Relaxed structures: C2/c Y2SiO5(20-1) on P63/mmc WSe2(0001)

2 cells of Y2SiO5(20-1) on 12 of WSe2(0001), with [010] along [11-20]; the film is strained by −1.6% and −4.1% in the plane and +1.8% along its normal. The learned potential PET-MAD placed the film on the substrate, for up to three pairs of terminations. DFT then relaxed up to 6 Å on each side of the interface, with the rest of the substrate held and the rest of the film rigid, and the same atoms of each slab alone.

The strained slab of C2/c Y2SiO5(20-1) alone (120 O, 24 Si and 48 Y atoms), relaxed in r2SCAN+rVV10:
192
Lattice="-6.5986 0 0 0 -17.1438 0 0 0 34.56" pbc="T T F"
O -4.276 -12.962 6.713
O -0.977 -4.39 6.713
O -4.902 -9.051 7.286
O -1.603 -0.479 7.286
Y -2.793 -8.574 7.624
Y -6.092 -0.002 7.624
O -4.73 -15.365 7.793
O -2.812 -10.785 7.76
O -1.43 -6.793 7.793
O -6.112 -2.213 7.76
Si -3.891 -13.949 7.894
Y -4.94 -11.176 7.881
Si -0.592 -5.377 7.894
Y -1.641 -2.604 7.881
O -0.435 -11.955 8.121
O -3.734 -3.383 8.121
O -2.383 -14.354 8.414
O -5.682 -5.782 8.414
O -1.042 -9.419 8.724
O -4.341 -0.847 8.724
Y -0.099 -14.01 8.849
Si -1.55 -10.967 8.76
Y -3.398 -5.438 8.849
Si -4.85 -2.395 8.76
Y -2.638 -16.66 8.934
Y -5.938 -8.088 8.934
O -4.558 -13.196 9.231
O -1.258 -4.624 9.231
O -0.409 -16.174 9.297
O -3.708 -7.602 9.297
O -5.288 -10.113 9.963
O -1.989 -1.54 9.963
O -2.037 -11.465 10.208
O -5.337 -2.893 10.208
O -0.594 -13.881 10.871
O -3.893 -5.309 10.871
Y -2.914 -13.425 10.987
Y -6.214 -4.853 10.987
O -2.632 -15.842 11.211
O -5.931 -7.27 11.211
Y -0.34 -16.029 11.533
Si -5.134 -10.48 11.523
Y -3.639 -7.458 11.533
Si -1.835 -1.908 11.523
O -4.958 -17.065 11.592
O -1.658 -8.493 11.592
O -4.372 -11.893 11.797
O -1.073 -3.321 11.797
O -4.634 -14.559 12.059
O -1.335 -5.987 12.059
Si -3.919 -16.009 12.243
Si -0.62 -7.437 12.243
Y -2.187 -10.522 12.293
O -4.208 -9.411 12.326
Y -5.486 -1.95 12.293
O -0.908 -0.839 12.326
O -6.473 -10.667 12.445
O -3.174 -2.095 12.445
Y -6.217 -13.069 12.69
Y -2.918 -4.497 12.69
O -1.911 -12.64 12.883
O -5.21 -4.068 12.883
O -0.269 -15.08 13.553
O -3.568 -6.508 13.553
O -3.571 -16.38 13.776
O -0.272 -7.808 13.776
O -1.913 -10.247 14.447
O -5.212 -1.675 14.447
Y -6.219 -9.819 14.642
Y -2.92 -1.247 14.642
O -6.482 -12.219 14.888
O -3.183 -3.647 14.888
Si -0.61 -15.454 15.075
O -4.182 -13.425 15.119
Y -2.159 -12.383 15.065
Si -3.909 -6.882 15.075
O -0.883 -4.854 15.119
Y -5.459 -3.811 15.065
O -1.314 -16.902 15.264
O -4.613 -8.331 15.264
O -4.463 -10.922 15.665
O -1.164 -2.35 15.665
O -1.603 -14.399 15.807
O -4.902 -5.827 15.807
Y -3.621 -15.438 15.868
Si -5.17 -12.369 15.858
Y -0.322 -6.866 15.868
Si -1.871 -3.797 15.858
O -5.901 -15.604 16.05
O -2.602 -7.032 16.05
Y -2.858 -9.43 16.292
Y -6.157 -0.858 16.292
O -0.566 -9 16.486
O -3.865 -0.428 16.486
O -2.208 -11.443 17.157
O -5.507 -2.872 17.157
O -5.504 -12.74 17.381
O -2.204 -4.168 17.381
O -3.863 -15.179 18.051
O -0.564 -6.607 18.051
Y -6.155 -14.754 18.247
Y -2.856 -6.182 18.247
O -2.594 -8.58 18.492
O -5.894 -0.008 18.492
Si -1.867 -11.815 18.678
O -4.895 -9.785 18.725
Y -0.318 -8.743 18.669
Si -5.166 -3.243 18.678
O -1.595 -1.213 18.725
Y -3.617 -0.171 18.669
O -1.163 -13.263 18.868
O -4.462 -4.691 18.868
O -1.312 -15.854 19.273
O -4.611 -7.282 19.273
O -0.874 -10.759 19.412
O -4.173 -2.187 19.412
Y -5.455 -11.8 19.473
Si -3.905 -8.729 19.463
Y -2.155 -3.228 19.473
Si -0.606 -0.157 19.463
O -3.174 -11.962 19.654
O -6.473 -3.39 19.654
Y -2.918 -14.364 19.899
Y -6.217 -5.792 19.899
O -5.21 -13.935 20.092
O -1.911 -5.363 20.092
O -3.568 -16.375 20.763
O -0.269 -7.803 20.763
O -3.571 -9.103 20.985
O -0.272 -0.531 20.985
O -5.212 -11.542 21.656
O -1.913 -2.97 21.656
Y -2.92 -11.114 21.851
Y -6.219 -2.542 21.851
O -3.183 -13.513 22.097
O -6.482 -4.942 22.097
Si -3.909 -16.749 22.284
O -0.883 -14.72 22.329
Y -5.459 -13.678 22.274
Si -0.61 -8.177 22.284
O -4.182 -6.148 22.329
Y -2.159 -5.106 22.274
O -1.314 -9.625 22.473
O -4.613 -1.053 22.473
O -1.114 -12.249 22.767
O -4.413 -3.678 22.767
O -4.951 -15.704 22.941
O -1.652 -7.132 22.941
Y -0.344 -16.721 23.013
Y -3.643 -8.149 23.013
Si -1.858 -13.66 23.066
Si -5.157 -5.088 23.066
O -2.628 -16.898 23.325
O -5.927 -8.327 23.325
Y -6.219 -10.751 23.559
Y -2.92 -2.179 23.559
O -3.892 -10.294 23.673
O -0.593 -1.722 23.673
O -5.35 -12.709 24.337
O -2.05 -4.137 24.337
O -2.052 -14.011 24.62
O -5.351 -5.439 24.62
O -0.428 -16.561 25.245
O -3.727 -7.989 25.245
O -1.261 -10.972 25.327
O -4.56 -2.4 25.327
Y -2.659 -16.069 25.616
Y -5.958 -7.497 25.616
Y -3.401 -10.157 25.7
Y -0.102 -1.585 25.7
O -4.374 -14.749 25.816
Si -4.867 -13.199 25.791
O -1.074 -6.178 25.816
Si -1.567 -4.627 25.791
O -5.684 -9.803 26.138
O -2.385 -1.231 26.138
O -3.757 -12.209 26.433
O -0.457 -3.638 26.433
Y -1.658 -12.978 26.692
Si -0.59 -10.214 26.662
Y -4.957 -4.406 26.692
Si -3.89 -1.642 26.662
O -6.13 -13.379 26.79
O -1.44 -8.803 26.753
O -2.83 -4.807 26.79
O -4.739 -0.231 26.753
Y -6.114 -15.598 26.918
Y -2.815 -7.026 26.918
O -1.624 -15.108 27.271
O -4.923 -6.536 27.271
O -0.965 -11.195 27.851
O -4.264 -2.623 27.851
